Relaxed surfaces of In8As7P (F-43m)

Miller indices refer to the conventional cell with roughly a = 12.3 Å. A slab's termination, or an adsorbate's site, needn't be the most stable one. Unless it was free, the lattice is the bulk crystal's, which may come from another functional.

A (110) slab (21 As, 24 In and 3 P atoms), relaxed in r2SCAN+rVV10 with the first 16 atoms held:
48
Lattice="8.4835 0 0 0 11.9975 0 0 0 24.982" pbc="T T F"
As 0 0.006 11.412
P 4.242 0 11.412
In 2.159 1.473 11.412
In 6.325 1.473 11.412
As 0 5.993 11.412
As 4.242 5.999 11.412
In 2.118 7.5 11.412
In 6.365 7.5 11.412
As 2.117 2.999 13.529
As 6.367 2.999 13.529
In 4.242 4.497 13.535
As 2.125 8.998 13.537
As 6.359 8.998 13.537
In 0 10.496 13.53
In 4.242 10.524 13.495
In 0 4.526 13.57
As 4.242 5.802 6.81
As 0 11.788 6.796
As 4.242 11.777 6.833
P 0 5.853 6.964
In 2.118 1.101 7.521
In 6.365 1.101 7.521
In 2.109 7.092 7.564
In 6.375 7.092 7.564
In 0 4.555 9.174
In 4.242 4.57 9.162
In 0 10.577 9.163
In 4.242 10.607 9.218
As 2.128 3.017 9.272
As 6.356 3.017 9.272
As 2.128 9.045 9.279
As 6.356 9.045 9.279
P 0 6.044 15.639
As 0 0.034 15.676
As 4.242 0.031 15.667
As 4.242 6.04 15.664
In 2.121 1.582 15.786
In 6.362 1.582 15.786
In 2.082 7.539 15.767
In 6.402 7.539 15.767
In 0 4.179 17.341
In 4.242 4.117 17.402
In 0 10.097 17.404
In 4.242 10.059 17.37
As 2.095 2.852 18.119
As 6.389 2.852 18.119
As 2.112 8.77 18.12
As 6.371 8.77 18.12

A (110) slab (21 As, 24 In and 3 P atoms), relaxed in r2SCAN+rVV10:
48
Lattice="8.4835 0 0 0 11.9975 0 0 0 27.0735" pbc="T T F"
As 2.072 2.878 6.808
As 6.411 2.878 6.808
In 4.242 4.004 7.525
In 0 4.126 7.639
As 0 11.803 8.869
As 4.242 11.819 8.905
In 2.113 1.348 9.054
In 6.37 1.348 9.054
As 4.242 6.096 9.151
P 0 6.091 9.285
In 2.096 7.402 9.758
In 6.388 7.402 9.758
As 2.127 2.992 11.248
As 6.356 2.992 11.248
In 0 10.845 11.253
In 4.242 10.881 11.301
In 0 4.495 11.43
In 4.242 4.515 11.399
As 2.125 9.267 11.488
As 6.358 9.267 11.488
As 0 0.168 13.537
P 4.242 0.165 13.537
In 2.164 1.666 13.537
In 6.32 1.666 13.537
As 0 6.078 13.537
As 4.242 6.071 13.537
In 2.122 7.626 13.537
In 6.361 7.626 13.537
In 0 4.495 15.643
As 2.125 9.267 15.585
As 6.358 9.267 15.585
In 4.242 4.515 15.674
As 2.127 2.992 15.825
As 6.356 2.992 15.825
In 0 10.845 15.821
In 4.242 10.881 15.772
In 2.096 7.402 17.316
In 6.388 7.402 17.316
P 0 6.091 17.788
As 4.242 6.096 17.923
In 2.113 1.348 18.019
In 6.37 1.348 18.019
As 0 11.803 18.204
As 4.242 11.819 18.169
In 0 4.126 19.434
In 4.242 4.004 19.548
As 2.072 2.878 20.266
As 6.411 2.878 20.266

A (100) slab (14 As, 16 In and 2 P atoms), relaxed in r2SCAN+rVV10 with the first 12 atoms held:
32
Lattice="8.4835 0 0 0 8.4835 0 0 0 26.366" pbc="T T F"
As 2.125 2.117 11.671
As 6.359 2.117 11.671
As 2.125 6.367 11.671
As 6.359 6.367 11.671
In 2.083 0 13.197
In 6.4 0 13.197
In 2.118 4.242 13.169
In 6.365 4.242 13.169
P 0 0 14.67
As 4.242 0 14.664
As 0 4.242 14.676
As 4.242 4.242 14.67
In 2.109 0 8.247
In 6.347 4.242 8.31
As 0.34 4.242 8.448
As 4.584 0 8.457
As 8.122 0 8.472
P 3.968 4.242 8.591
In 0.001 2.126 10.108
In 4.239 2.124 10.107
In 0.001 6.358 10.108
In 4.239 6.36 10.107
In 4.236 2.117 16.231
In 8.481 2.072 16.189
In 4.236 6.366 16.231
In 8.481 6.411 16.189
As 6.375 2.468 17.845
As 6.375 6.015 17.845
As 2.103 1.763 17.854
As 2.103 6.72 17.854
In 2.074 4.242 18.034
In 6.359 0 18.091

A (110) slab (35 As, 40 In and 5 P atoms), relaxed in r2SCAN+rVV10 with the first 32 atoms held:
80
Lattice="8.4835 0 0 0 11.9975 0 0 0 33.4655" pbc="T T F"
As 2.117 2.999 13.529
As 6.367 2.999 13.529
In 4.242 4.497 13.535
As 2.125 8.998 13.537
As 6.359 8.998 13.537
In 0 10.496 13.53
In 4.242 10.524 13.495
In 0 4.526 13.57
As 0 0 15.654
In 2.124 1.502 15.654
In 6.36 1.502 15.654
P 0 5.999 15.654
As 4.242 6.005 15.654
In 2.083 7.472 15.654
In 6.4 7.472 15.654
As 4.242 11.992 15.654
In 0 4.526 17.737
As 2.117 2.999 17.778
As 6.367 2.999 17.778
In 4.242 4.497 17.772
As 2.125 8.998 17.77
As 6.359 8.998 17.77
In 0 10.496 17.777
In 4.242 10.524 17.812
As 0 0.006 19.895
P 4.242 0 19.895
In 2.159 1.473 19.895
In 6.325 1.473 19.895
As 0 5.993 19.895
As 4.242 5.999 19.895
In 2.118 7.5 19.895
In 6.365 7.5 19.895
As 0 11.758 6.73
As 4.242 5.786 6.752
As 4.242 11.752 6.794
P 0 5.821 6.922
In 2.112 1.063 7.488
In 6.372 1.063 7.488
In 2.106 7.059 7.534
In 6.377 7.059 7.534
In 0 4.514 9.122
In 4.242 4.525 9.088
In 0 10.529 9.084
As 2.127 2.981 9.239
As 6.357 2.981 9.239
As 2.132 9.014 9.248
As 6.352 9.014 9.248
In 4.242 10.579 9.178
As 4.242 5.951 11.334
As 0 11.952 11.332
In 2.152 1.464 11.403
In 6.331 1.464 11.403
As 0 5.95 11.36
In 2.118 7.491 11.4
In 6.365 7.491 11.4
P 4.242 11.973 11.367
In 0 4.483 22.033
In 4.242 4.475 22.022
In 0 10.493 22.03
In 4.242 10.528 21.991
As 2.123 2.934 22.094
As 6.361 2.934 22.094
As 2.128 8.966 22.082
As 6.356 8.966 22.082
P 0 5.996 24.119
As 4.242 6.001 24.166
As 0 11.99 24.208
As 4.242 11.985 24.199
In 2.078 7.488 24.297
In 6.406 7.488 24.297
In 2.122 1.531 24.357
In 6.362 1.531 24.357
In 0 4.151 25.844
In 4.242 4.088 25.915
In 0 10.041 25.922
In 4.242 9.999 25.887
As 2.111 8.717 26.648
As 6.373 8.717 26.648
As 2.092 2.841 26.663
As 6.391 2.841 26.663
